Relaxed surfaces of VMg13Ni4O18 (C2/m)

Miller indices refer to the conventional cell with roughly a = 12.6 Å, b = 12.6 Å, c = 8.4 Å, beta = 90.0°. A slab's termination, or an adsorbate's site, needn't be the most stable one. Unless it was free, the lattice is the bulk crystal's, which may come from another functional.

A (001) slab with CO added as an adsorbate (1 C, 26 Mg, 8 Ni, 37 O and 2 V atoms), relaxed in r2SCAN+U with the first 18 atoms held:
74
Lattice="0.0081 8.9233 0 -8.9236 0 0 0 0 20.9142" pbc="T T F"
V -0.756 0.743 6.019
O -5.22 2.235 6.028
O -8.156 2.265 6.033
O -2.239 5.211 6.026
O -2.269 8.146 6.023
O -8.153 8.15 6.05
Mg -3.736 0.747 6.104
Mg -6.696 0.752 6.1
O -2.277 2.267 6.051
Mg -6.694 3.726 6.099
Mg -3.732 3.728 6.103
Mg -0.75 3.728 6.106
O -8.187 5.207 6.059
O -5.212 5.208 6.057
Mg -6.693 6.691 6.103
Mg -3.727 6.69 6.097
Mg -0.754 6.688 6.097
O -5.21 8.184 6.058
Ni -8.172 2.241 8.145
Ni -5.223 2.236 8.146
Ni -2.239 5.218 8.145
Ni -2.237 8.171 8.143
O -6.706 0.739 8.168
O -3.728 0.745 8.164
O -0.749 0.746 8.151
Mg -2.24 2.235 8.152
O -6.697 3.733 8.17
O -3.73 3.726 8.166
O -0.749 3.722 8.165
Mg -8.191 5.205 8.173
Mg -5.206 5.204 8.178
O -6.697 6.697 8.181
O -3.732 6.695 8.168
O -0.74 6.7 8.163
Mg -8.19 8.189 8.163
Mg -5.203 8.189 8.174
Mg -3.729 0.747 10.243
O -5.205 2.236 10.245
O -2.239 2.235 10.243
Mg -3.727 3.725 10.239
Mg -0.748 3.725 10.244
O -8.188 5.21 10.247
O -5.208 5.207 10.246
O -2.24 5.201 10.242
O -5.209 8.188 10.249
O -2.231 8.194 10.245
Mg -0.752 0.747 10.253
Ni -6.7 0.761 10.269
O -8.197 2.231 10.25
Ni -6.698 3.714 10.266
Mg -6.697 6.696 10.26
Ni -3.714 6.695 10.265
Ni -0.764 6.69 10.266
O -8.189 8.187 10.263
Mg -8.18 2.247 12.313
Mg -5.21 2.245 12.312
Mg -8.186 5.204 12.304
Mg -5.203 5.203 12.307
Mg -2.243 5.207 12.311
Mg -5.201 8.183 12.307
Mg -2.241 8.174 12.306
O -3.735 0.738 12.357
O -6.67 0.785 12.393
O -0.777 0.772 12.371
Mg -2.244 2.253 12.367
O -6.698 3.721 12.387
O -3.733 3.731 12.351
O -0.742 3.732 12.351
O -6.663 6.665 12.36
O -3.718 6.697 12.386
O -0.78 6.669 12.378
V -8.179 8.187 12.391
C -2.258 1.804 14.745
O -2.258 1.271 15.74

A (001) slab with CO added as an adsorbate (1 C, 26 Mg, 8 Ni, 37 O and 2 V atoms), relaxed in r2SCAN+U with the first 18 atoms held:
74
Lattice="0.0081 8.9233 0 -8.9236 0 0 0 0 20.9142" pbc="T T F"
V -0.756 0.743 6.019
O -5.22 2.235 6.028
O -8.156 2.265 6.033
O -2.239 5.211 6.026
O -2.269 8.146 6.023
O -8.153 8.15 6.05
Mg -3.736 0.747 6.104
Mg -6.696 0.752 6.1
O -2.277 2.267 6.051
Mg -6.694 3.726 6.099
Mg -3.732 3.728 6.103
Mg -0.75 3.728 6.106
O -8.187 5.207 6.059
O -5.212 5.208 6.057
Mg -6.693 6.691 6.103
Mg -3.727 6.69 6.097
Mg -0.754 6.688 6.097
O -5.21 8.184 6.058
Ni -8.171 2.241 8.145
Ni -5.224 2.236 8.146
Mg -2.239 2.234 8.15
Ni -2.238 5.219 8.145
Ni -2.237 8.169 8.143
O -6.708 0.737 8.168
O -3.728 0.745 8.162
O -0.745 0.742 8.153
O -6.696 3.734 8.169
O -3.73 3.726 8.165
O -0.749 3.723 8.162
Mg -8.191 5.205 8.173
Mg -5.207 5.205 8.179
O -6.7 6.699 8.184
O -3.733 6.694 8.167
O -0.738 6.702 8.165
Mg -8.188 8.188 8.17
Mg -5.203 8.188 8.173
Mg -3.732 0.744 10.236
Mg -0.742 0.737 10.25
O -8.197 2.235 10.246
O -5.205 2.237 10.243
O -2.239 2.234 10.231
Mg -3.731 3.727 10.235
Mg -0.747 3.726 10.236
O -8.189 5.206 10.247
O -5.208 5.207 10.249
O -2.239 5.2 10.243
O -5.204 8.186 10.246
O -2.234 8.192 10.243
Ni -6.704 0.756 10.268
Ni -6.698 3.713 10.265
Mg -6.703 6.703 10.264
Ni -3.713 6.695 10.264
Ni -0.759 6.695 10.269
O -8.185 8.188 10.315
O -0.771 0.765 12.336
Mg -8.184 2.244 12.311
Mg -5.211 2.241 12.313
Mg -2.245 2.241 12.309
Mg -8.184 5.199 12.303
Mg -5.204 5.203 12.309
Mg -2.243 5.207 12.313
O -6.678 6.677 12.339
Mg -5.198 8.185 12.304
Mg -2.244 8.182 12.309
O -3.729 0.748 12.351
O -6.684 0.769 12.363
O -6.698 3.719 12.385
O -3.725 3.723 12.352
O -0.751 3.724 12.353
O -3.718 6.696 12.385
O -0.765 6.682 12.355
V -8.185 8.183 12.54
C -8.175 8.17 14.557
O -8.158 8.155 15.705

A (001) slab with H2O added as an adsorbate (2 H, 26 Mg, 8 Ni, 37 O and 2 V atoms), relaxed in r2SCAN+U with the first 18 atoms held:
75
Lattice="0.0081 8.9233 0 -8.9236 0 0 0 0 20.9142" pbc="T T F"
V -0.756 0.743 6.019
O -5.22 2.235 6.028
O -8.156 2.265 6.033
O -2.239 5.211 6.026
O -2.269 8.146 6.023
O -8.153 8.15 6.05
Mg -3.736 0.747 6.104
Mg -6.696 0.752 6.1
O -2.277 2.267 6.051
Mg -6.694 3.726 6.099
Mg -3.732 3.728 6.103
Mg -0.75 3.728 6.106
O -8.187 5.207 6.059
O -5.212 5.208 6.057
Mg -6.693 6.691 6.103
Mg -3.727 6.69 6.097
Mg -0.754 6.688 6.097
O -5.21 8.184 6.058
O -0.749 0.747 8.149
Ni -8.171 2.24 8.145
Ni -5.225 2.236 8.147
Mg -2.239 2.235 8.149
Ni -2.239 5.219 8.144
Ni -2.236 8.17 8.143
O -6.705 0.739 8.17
O -3.73 0.744 8.163
O -6.696 3.733 8.171
O -3.732 3.726 8.165
O -0.746 3.723 8.164
Mg -8.19 5.206 8.174
Mg -5.208 5.206 8.179
O -6.697 6.696 8.184
O -3.734 6.695 8.169
O -0.74 6.699 8.162
Mg -8.19 8.188 8.166
Mg -5.205 8.188 8.173
Mg -3.727 0.745 10.236
O -5.206 2.233 10.248
O -2.24 2.238 10.227
Mg -3.73 3.727 10.233
Mg -0.746 3.726 10.237
O -2.241 5.196 10.239
O -2.234 8.192 10.243
Mg -0.745 0.739 10.251
Ni -6.704 0.758 10.276
O -8.191 2.23 10.251
Ni -6.697 3.713 10.269
O -8.182 5.209 10.253
O -5.209 5.209 10.253
Mg -6.704 6.702 10.27
Ni -3.71 6.694 10.265
Ni -0.764 6.692 10.268
O -8.189 8.188 10.261
O -5.213 8.187 10.252
O -0.788 0.792 12.345
Mg -8.19 2.243 12.314
Mg -5.204 2.245 12.316
Mg -2.241 2.24 12.308
Mg -8.193 5.196 12.306
Mg -5.195 5.197 12.312
Mg -2.239 5.208 12.311
Mg -5.172 8.187 12.29
Mg -2.223 8.182 12.317
O -3.723 0.748 12.351
O -6.653 0.787 12.433
O -6.699 3.719 12.389
O -3.723 3.723 12.356
O -0.749 3.724 12.351
O -6.647 6.659 12.412
O -3.713 6.697 12.385
O -0.781 6.658 12.361
V -8.186 8.186 12.442
H -7.093 7.38 14.418
H -7.104 8.907 14.516
O -7.674 8.13 14.634

A (001) slab with H2O added as an adsorbate (2 H, 26 Mg, 8 Ni, 37 O and 2 V atoms), relaxed in r2SCAN+U with the first 18 atoms held:
75
Lattice="0.0081 8.9233 0 -8.9236 0 0 0 0 20.9142" pbc="T T F"
V -0.756 0.743 6.019
O -5.22 2.235 6.028
O -8.156 2.265 6.033
O -2.239 5.211 6.026
O -2.269 8.146 6.023
O -8.153 8.15 6.05
Mg -3.736 0.747 6.104
Mg -6.696 0.752 6.1
O -2.277 2.267 6.051
Mg -6.694 3.726 6.099
Mg -3.732 3.728 6.103
Mg -0.75 3.728 6.106
O -8.187 5.207 6.059
O -5.212 5.208 6.057
Mg -6.693 6.691 6.103
Mg -3.727 6.69 6.097
Mg -0.754 6.688 6.097
O -5.21 8.184 6.058
Ni -8.173 2.242 8.145
Ni -5.223 2.237 8.146
Ni -2.238 5.218 8.145
Ni -2.237 8.171 8.143
O -6.706 0.74 8.167
O -3.727 0.746 8.165
O -0.75 0.748 8.151
Mg -2.24 2.236 8.155
O -6.697 3.733 8.17
O -3.728 3.725 8.167
O -0.75 3.722 8.167
Mg -8.192 5.204 8.174
Mg -5.205 5.203 8.178
O -6.698 6.696 8.18
O -3.732 6.694 8.167
O -0.741 6.7 8.163
Mg -8.19 8.189 8.163
Mg -5.204 8.189 8.172
Mg -3.73 0.746 10.244
O -5.206 2.238 10.242
Mg -3.726 3.72 10.242
Mg -0.751 3.72 10.248
O -5.206 5.206 10.244
O -2.236 5.195 10.244
O -5.21 8.186 10.245
O -2.233 8.19 10.242
Mg -0.754 0.748 10.254
Ni -6.7 0.76 10.265
O -8.199 2.238 10.251
O -2.239 2.239 10.252
Ni -6.698 3.715 10.265
O -8.191 5.207 10.252
Mg -6.696 6.698 10.258
Ni -3.715 6.698 10.261
Ni -0.762 6.694 10.264
O -8.186 8.185 10.258
O -3.744 0.734 12.348
O -0.774 0.772 12.336
Mg -8.171 2.231 12.308
Mg -5.215 2.242 12.308
Mg -8.171 5.218 12.307
Mg -5.205 5.205 12.302
Mg -2.253 5.23 12.288
Mg -5.2 8.185 12.306
Mg -2.237 8.182 12.314
O -6.667 0.784 12.385
Mg -2.273 2.193 12.409
O -6.697 3.72 12.384
O -3.735 3.737 12.362
O -0.724 3.752 12.407
O -6.657 6.663 12.359
O -3.718 6.699 12.383
O -0.782 6.67 12.375
V -8.181 8.189 12.389
H -1.285 3.309 14.007
O -1.874 2.697 14.522
H -2.624 3.236 14.794

A (001) slab with H2O added as an adsorbate (2 H, 26 Mg, 8 Ni, 37 O and 2 V atoms), relaxed in r2SCAN+U with the first 18 atoms held:
75
Lattice="0.0081 8.9233 0 -8.9236 0 0 0 0 20.9142" pbc="T T F"
V -0.756 0.743 6.019
O -5.22 2.235 6.028
O -8.156 2.265 6.033
O -2.239 5.211 6.026
O -2.269 8.146 6.023
O -8.153 8.15 6.05
Mg -3.736 0.747 6.104
Mg -6.696 0.752 6.1
O -2.277 2.267 6.051
Mg -6.694 3.726 6.099
Mg -3.732 3.728 6.103
Mg -0.75 3.728 6.106
O -8.187 5.207 6.059
O -5.212 5.208 6.057
Mg -6.693 6.691 6.103
Mg -3.727 6.69 6.097
Mg -0.754 6.688 6.097
O -5.21 8.184 6.058
O -0.75 0.745 8.148
Ni -8.171 2.241 8.144
Ni -5.223 2.238 8.146
Mg -2.242 2.237 8.149
Ni -2.241 5.219 8.144
Ni -2.238 8.169 8.143
O -6.705 0.738 8.167
O -3.728 0.744 8.162
O -6.695 3.734 8.171
O -3.731 3.728 8.168
O -0.749 3.724 8.162
Mg -8.19 5.205 8.173
Mg -5.206 5.204 8.185
O -6.695 6.695 8.184
O -3.733 6.694 8.173
O -0.741 6.7 8.162
Mg -8.188 8.188 8.163
Mg -5.203 8.187 8.173
Mg -3.731 0.744 10.236
Mg -0.748 0.744 10.244
O -8.198 2.229 10.243
O -5.201 2.237 10.244
O -2.241 2.237 10.229
Mg -3.737 3.731 10.244
Mg -0.743 3.724 10.233
O -8.191 5.209 10.245
O -2.245 5.2 10.243
O -5.204 8.186 10.249
O -2.233 8.191 10.246
Ni -6.701 0.761 10.266
Ni -6.697 3.715 10.27
O -5.201 5.207 10.274
Mg -6.694 6.692 10.267
Ni -3.717 6.694 10.277
Ni -0.762 6.693 10.263
O -8.19 8.189 10.258
Mg -8.185 2.243 12.312
Mg -5.216 2.234 12.308
Mg -2.239 2.237 12.306
O -0.75 3.726 12.347
Mg -8.185 5.204 12.306
Mg -2.22 5.207 12.287
O -6.673 6.677 12.345
Mg -5.206 8.194 12.301
Mg -2.231 8.19 12.313
O -3.729 0.748 12.35
O -6.669 0.784 12.385
O -0.787 0.785 12.358
O -6.712 3.706 12.37
O -3.708 3.709 12.387
Mg -5.25 5.196 12.396
O -3.698 6.715 12.43
O -0.778 6.668 12.373
V -8.18 8.189 12.39
H -4.172 6.007 14.228
H -4.169 4.489 14.382
O -4.726 5.267 14.546

A (001) slab with H2O added as an adsorbate (2 H, 26 Mg, 8 Ni, 37 O and 2 V atoms), relaxed in r2SCAN+U with the first 18 atoms held:
75
Lattice="0.0081 8.9233 0 -8.9236 0 0 0 0 20.9142" pbc="T T F"
V -0.756 0.743 6.019
O -5.22 2.235 6.028
O -8.156 2.265 6.033
O -2.239 5.211 6.026
O -2.269 8.146 6.023
O -8.153 8.15 6.05
Mg -3.736 0.747 6.104
Mg -6.696 0.752 6.1
O -2.277 2.267 6.051
Mg -6.694 3.726 6.099
Mg -3.732 3.728 6.103
Mg -0.75 3.728 6.106
O -8.187 5.207 6.059
O -5.212 5.208 6.057
Mg -6.693 6.691 6.103
Mg -3.727 6.69 6.097
Mg -0.754 6.688 6.097
O -5.21 8.184 6.058
O -0.748 0.747 8.149
Ni -8.171 2.241 8.145
Ni -5.224 2.236 8.147
Mg -2.239 2.235 8.149
Ni -2.238 5.219 8.144
Ni -2.236 8.171 8.143
O -6.705 0.739 8.172
O -3.73 0.745 8.163
O -6.696 3.732 8.171
O -3.732 3.725 8.164
O -0.747 3.722 8.164
Mg -8.19 5.206 8.173
Mg -5.207 5.205 8.178
O -6.696 6.696 8.182
O -3.733 6.696 8.168
O -0.741 6.699 8.161
Mg -8.19 8.187 8.166
Mg -5.205 8.188 8.173
Mg -3.728 0.746 10.236
O -2.241 2.239 10.226
Mg -3.73 3.728 10.232
Mg -0.746 3.728 10.237
O -8.185 5.208 10.248
O -5.205 5.207 10.247
O -2.241 5.198 10.239
O -5.212 8.193 10.25
O -2.234 8.193 10.242
Mg -0.743 0.738 10.252
Ni -6.705 0.757 10.274
O -8.188 2.228 10.254
O -5.21 2.231 10.251
Ni -6.697 3.715 10.269
Mg -6.703 6.701 10.268
Ni -3.71 6.694 10.263
Ni -0.764 6.693 10.269
O -8.187 8.187 10.262
O -0.789 0.795 12.341
Mg -2.241 2.242 12.307
Mg -8.196 2.254 12.316
Mg -5.2 2.251 12.318
Mg -8.186 5.208 12.305
Mg -5.2 5.203 12.307
Mg -2.239 5.209 12.309
Mg -5.174 8.176 12.289
Mg -2.224 8.185 12.315
O -3.726 0.747 12.352
O -6.699 3.722 12.389
O -3.723 3.725 12.355
O -0.749 3.73 12.351
O -6.647 6.661 12.37
O -3.711 6.697 12.385
O -0.782 6.662 12.365
O -6.653 0.796 12.465
V -8.187 8.184 12.451
H -7.107 0.235 14.211
O -7.753 8.556 14.634
H -7.243 7.816 14.977

A (001) slab with H2O added as an adsorbate (2 H, 26 Mg, 8 Ni, 37 O and 2 V atoms), relaxed in r2SCAN+U with the first 18 atoms held:
75
Lattice="0.0081 8.9233 0 -8.9236 0 0 0 0 20.9142" pbc="T T F"
V -0.756 0.743 6.019
O -5.22 2.235 6.028
O -8.156 2.265 6.033
O -2.239 5.211 6.026
O -2.269 8.146 6.023
O -8.153 8.15 6.05
Mg -3.736 0.747 6.104
Mg -6.696 0.752 6.1
O -2.277 2.267 6.051
Mg -6.694 3.726 6.099
Mg -3.732 3.728 6.103
Mg -0.75 3.728 6.106
O -8.187 5.207 6.059
O -5.212 5.208 6.057
Mg -6.693 6.691 6.103
Mg -3.727 6.69 6.097
Mg -0.754 6.688 6.097
O -5.21 8.184 6.058
O -0.75 0.746 8.148
Ni -8.171 2.241 8.145
Mg -2.242 2.235 8.149
Ni -2.24 5.218 8.144
Ni -2.238 8.171 8.144
O -6.704 0.74 8.168
O -3.73 0.746 8.166
Ni -5.223 2.236 8.154
O -6.695 3.732 8.172
O -3.731 3.724 8.168
O -0.749 3.722 8.162
Mg -8.19 5.205 8.172
Mg -5.205 5.204 8.178
O -6.696 6.697 8.181
O -3.732 6.695 8.168
O -0.741 6.701 8.162
Mg -8.188 8.189 8.162
Mg -5.203 8.19 8.174
Mg -3.74 0.749 10.248
Mg -0.745 0.741 10.244
O -8.2 2.234 10.245
O -2.243 2.232 10.232
Mg -3.739 3.723 10.243
Mg -0.743 3.731 10.233
O -8.189 5.211 10.244
O -5.206 5.207 10.247
O -2.24 5.198 10.239
O -2.234 8.196 10.247
Ni -6.697 0.766 10.272
O -5.201 2.236 10.273
Ni -6.696 3.711 10.272
Mg -6.699 6.696 10.259
Ni -3.712 6.695 10.265
Ni -0.764 6.69 10.263
O -8.191 8.183 10.258
O -5.202 8.189 10.253
Mg -8.183 2.243 12.313
Mg -2.222 2.254 12.285
O -0.749 3.726 12.348
Mg -8.187 5.205 12.304
Mg -5.204 5.209 12.304
Mg -2.241 5.208 12.307
Mg -5.211 8.172 12.302
Mg -2.224 8.166 12.311
O -3.698 0.72 12.406
O -6.676 0.774 12.361
O -0.782 0.784 12.356
Mg -5.256 2.274 12.42
O -6.714 3.738 12.38
O -3.711 3.733 12.361
O -6.662 6.664 12.356
O -3.718 6.695 12.384
O -0.78 6.663 12.378
V -8.178 8.188 12.388
H -4.146 1.273 14.001
O -4.763 1.855 14.526
H -4.224 2.585 14.845

A (001) slab (26 Mg, 8 Ni, 36 O and 2 V atoms), relaxed in r2SCAN+U with the first 18 atoms held:
72
Lattice="0.0081 8.9233 0 -8.9236 0 0 0 0 20.9142" pbc="T T F"
V -0.756 0.743 6.019
O -5.22 2.235 6.028
O -8.156 2.265 6.033
O -2.239 5.211 6.026
O -2.269 8.146 6.023
O -8.153 8.15 6.05
Mg -3.736 0.747 6.104
Mg -6.696 0.752 6.1
O -2.277 2.267 6.051
Mg -6.694 3.726 6.099
Mg -3.732 3.728 6.103
Mg -0.75 3.728 6.106
O -8.187 5.207 6.059
O -5.212 5.208 6.057
Mg -6.693 6.691 6.103
Mg -3.727 6.69 6.097
Mg -0.754 6.688 6.097
O -5.21 8.184 6.058
O -0.748 0.746 8.15
Ni -8.172 2.241 8.145
Ni -5.224 2.237 8.146
Mg -2.24 2.235 8.15
Ni -2.239 5.219 8.145
Ni -2.237 8.17 8.144
O -6.706 0.739 8.168
O -3.728 0.745 8.164
O -6.697 3.733 8.171
O -3.73 3.726 8.165
O -0.748 3.723 8.164
Mg -8.191 5.205 8.174
Mg -5.206 5.205 8.178
O -6.697 6.697 8.182
O -3.732 6.695 8.169
O -0.74 6.7 8.164
Mg -8.189 8.188 8.164
Mg -5.204 8.188 8.173
Mg -3.733 0.744 10.239
O -5.205 2.237 10.245
O -2.24 2.236 10.231
Mg -3.731 3.728 10.235
Mg -0.746 3.727 10.24
O -8.188 5.209 10.25
O -5.206 5.206 10.249
O -2.24 5.199 10.243
O -2.232 8.193 10.246
Mg -0.748 0.744 10.251
Ni -6.7 0.761 10.27
O -8.196 2.231 10.251
Ni -6.698 3.713 10.269
Mg -6.697 6.697 10.264
Ni -3.713 6.695 10.267
Ni -0.765 6.691 10.269
O -8.189 8.187 10.264
O -5.209 8.188 10.251
Mg -8.184 2.245 12.317
Mg -5.21 2.242 12.317
Mg -2.245 2.242 12.311
Mg -8.185 5.204 12.308
Mg -5.204 5.203 12.311
Mg -2.242 5.208 12.315
Mg -5.196 8.185 12.309
Mg -2.238 8.182 12.315
O -3.727 0.748 12.354
O -6.669 0.784 12.395
O -0.786 0.783 12.362
O -6.699 3.721 12.387
O -3.725 3.723 12.358
O -0.749 3.725 12.356
O -6.661 6.664 12.364
O -3.717 6.697 12.387
O -0.78 6.668 12.379
V -8.177 8.189 12.396
